Relaxed structures: P-3m1 Sm2O2Se(01-11) on P42/mnm SnO2(100)

2 cells of Sm2O2Se(01-11) on 4 of SnO2(100), with [11-2-3] along [01-2]; the film is strained by +2.8% and −2.2% in the plane and +0.0% along its normal. The learned potential PET-MAD placed the film on the substrate, for up to three pairs of terminations. DFT then relaxed up to 6 Å on each side of the interface, with the rest of the substrate held and the rest of the film rigid, and the same atoms of each slab alone.

The interface (88 O, 12 Se, 24 Sm and 32 Sn atoms), relaxed in r2SCAN+rVV10:
156
Lattice="6.4097 4.7519 0 -6.4097 4.7519 0 0 0 50.4" pbc="T T F"
O -0.001 1.725 7.157
O -3.206 6.477 7.157
O -0.001 6.477 7.157
O 3.204 6.477 7.157
Sn -1.603 2.321 8.191
Sn 1.601 2.321 8.191
Sn -1.604 7.073 8.191
Sn 1.601 7.073 8.191
O -3.205 3.425 9.05
O 0 3.425 9.05
O 3.205 3.425 9.05
O 0 8.177 9.05
O -4.809 5.725 9.708
O -1.604 5.725 9.708
O 1.601 5.725 9.708
O 4.806 5.725 9.708
Sn -0.001 0.005 10.593
Sn -3.206 4.757 10.593
Sn -0.001 4.757 10.593
Sn 3.203 4.757 10.593
O -4.809 3.822 11.5
O -1.604 3.822 11.5
O 1.601 3.822 11.5
O 4.806 3.822 11.5
O 0 1.451 12.052
O -3.205 6.203 12.052
O 0 6.203 12.052
O 3.205 6.203 12.052
Sn -1.602 2.376 12.965
Sn 1.602 2.376 12.965
Sn -1.602 7.128 12.965
Sn 1.602 7.128 12.965
O -3.205 3.299 13.888
O 0 3.3 13.888
O 3.205 3.299 13.888
O 0 8.052 13.888
O -4.807 5.676 14.417
O -1.602 5.676 14.417
O 1.602 5.675 14.417
O 4.807 5.676 14.417
Sn 0 0 15.341
Sn -3.205 4.752 15.341
Sn 0 4.752 15.341
Sn 3.205 4.752 15.341
O -4.807 3.828 16.264
O -1.602 3.828 16.264
O 1.602 3.828 16.264
O 4.807 3.828 16.264
O 0 1.452 16.793
O -3.205 6.204 16.793
O 0 6.204 16.793
O 3.205 6.204 16.793
Sn -1.602 2.376 17.717
Sn 1.602 2.376 17.717
Sn -1.602 7.128 17.717
Sn 1.602 7.128 17.717
O -3.205 3.299 18.64
O 0 3.3 18.64
O 3.205 3.299 18.64
O 0 8.052 18.64
O -4.807 5.676 19.169
O -1.602 5.676 19.169
O 1.602 5.675 19.169
O 4.807 5.676 19.169
Sn 0 0 20.093
Sn -3.205 4.752 20.093
Sn 0 4.752 20.093
Sn 3.205 4.752 20.093
O -4.811 3.813 21.005
O -1.603 3.839 21.032
O 1.595 3.834 20.992
O 4.819 3.834 21.021
O -0.054 1.494 21.494
O -3.171 6.208 21.522
O 0.011 6.185 21.57
O 3.21 6.172 21.591
Sn 1.573 2.362 22.387
Sn -1.601 2.397 22.497
Sn -1.566 7.147 22.474
Sn 1.597 7.105 22.489
O 3.172 3.285 23.276
O -3.231 3.304 23.367
O 0.014 3.306 23.439
O 0.055 8.081 23.427
O -4.871 5.58 23.673
O 4.783 5.74 24.016
O -1.574 5.766 23.982
O 1.628 5.75 24.082
Sn -3.223 4.812 24.683
Sn 3.248 4.568 24.781
Sn -0.024 0.061 24.941
Sn -0.011 4.719 25.002
O -1.556 8.296 25.54
O -1.794 3.843 25.708
O 1.699 3.839 25.829
O -4.674 5.091 26.052
O -0.156 5.51 26.892
Se -1.173 0.954 27.451
Sm -1.136 7.423 27.845
Sm -1.54 3.772 28.049
Sm 1.937 5 27.986
O 3.159 3.192 28.068
Se 1.884 7.875 28.061
Sm 1.794 1.467 28.198
O 0.554 3.457 28.915
O -2.361 5.657 28.866
O 2.338 5.335 30.249
O -0.839 7.744 30.157
Sm 4.52 4.905 30.897
Sm 1.353 7.328 30.904
Se -2.018 3.099 31.006
Se -5.222 5.536 30.982
Sm -2.138 6.077 31.138
Sm 1.015 3.71 31.195
O 3.277 3.29 31.928
O 0.041 5.692 31.923
O 4.852 5.291 33.184
O 1.647 7.667 33.184
Sm -2.584 2.551 33.928
Sm -5.789 4.927 33.928
Se 0.529 3.09 34.069
Se -2.676 5.466 34.069
Sm 3.65 3.628 34.208
Sm 0.445 6.004 34.208
O 2.619 5.64 34.956
O -0.586 8.016 34.956
O -2.227 2.88 36.236
O -5.432 5.256 36.236
Sm -0.049 2.516 36.981
Sm -3.254 4.892 36.981
Se 3.065 3.055 37.121
Se -0.14 5.431 37.121
Sm 2.981 5.968 37.261
Sm -0.224 8.345 37.261
O 5.154 5.605 38.008
O 1.95 7.981 38.008
O 0.308 2.825 39.208
O -2.897 5.201 39.208
Sm 2.498 2.4 39.873
Sm -0.707 4.776 39.873
Se 2.391 5.375 40.01
Se -0.814 7.751 40.01
Sm -0.943 1.196 40.234
Sm -4.148 3.572 40.234
O -1.952 3.163 40.897
O -5.157 5.539 40.897
O 2.882 2.804 42.015
O -0.323 5.18 42.015
Sm 1.833 4.734 42.701
Sm -1.372 7.11 42.701
Sm -1.555 3.583 43.059
Sm -4.76 5.959 43.059
Se 4.879 5.284 43.175
Se 1.674 7.66 43.175
O 0.619 3.136 43.567
O -2.585 5.513 43.567

The strained slab of P-3m1 Sm2O2Se(01-11) alone (24 O, 12 Se and 24 Sm atoms), relaxed in r2SCAN+rVV10:
60
Lattice="6.4097 4.7519 0 -6.4097 4.7519 0 0 0 30.24" pbc="T T F"
O 2.895 2.886 6.849
O -0.31 5.262 6.849
Se 5.036 5.5 7.304
Se 1.832 7.876 7.304
Sm 1.896 4.854 7.4
Sm -1.309 7.23 7.4
Sm 1.645 1.287 7.783
Sm -1.56 3.663 7.783
O 0.628 3.249 8.517
O -2.577 5.625 8.517
O 2.291 5.266 9.65
O -0.913 7.641 9.65
Sm 4.508 4.876 10.365
Sm 1.303 7.252 10.365
Se -2.064 3.062 10.585
Se -5.269 5.438 10.585
Sm 1.008 3.646 10.733
Sm -2.196 6.022 10.733
O 3.233 3.258 11.434
O 0.028 5.634 11.434
O 4.805 5.229 12.71
O 1.6 7.605 12.71
Sm -2.631 2.489 13.454
Sm -5.836 4.865 13.454
Se 0.482 3.028 13.595
Se -2.723 5.404 13.595
Sm 3.603 3.565 13.734
Sm 0.399 5.941 13.734
O 2.572 5.577 14.481
O -0.633 7.953 14.481
O -2.274 2.818 15.762
O -5.479 5.194 15.762
Sm -0.096 2.454 16.506
Sm -3.301 4.83 16.506
Se 3.018 2.993 16.647
Se -0.187 5.369 16.647
Sm 2.934 5.906 16.786
Sm -0.271 8.282 16.786
O 5.107 5.542 17.534
O 1.903 7.918 17.534
O 0.261 2.763 18.734
O -2.944 5.139 18.734
Sm 2.451 2.338 19.398
Sm -0.754 4.714 19.398
Se 2.344 5.312 19.536
Se -0.861 7.688 19.536
Sm -0.99 1.134 19.76
Sm -4.195 3.51 19.76
O -1.999 3.1 20.423
O -5.204 5.476 20.423
O 2.835 2.742 21.541
O -0.37 5.118 21.541
Sm 1.786 4.672 22.227
Sm -1.419 7.048 22.227
Sm -1.602 3.52 22.585
Sm -4.807 5.896 22.585
Se 4.832 5.222 22.701
Se 1.627 7.598 22.701
O 0.573 3.074 23.092
O -2.632 5.45 23.092
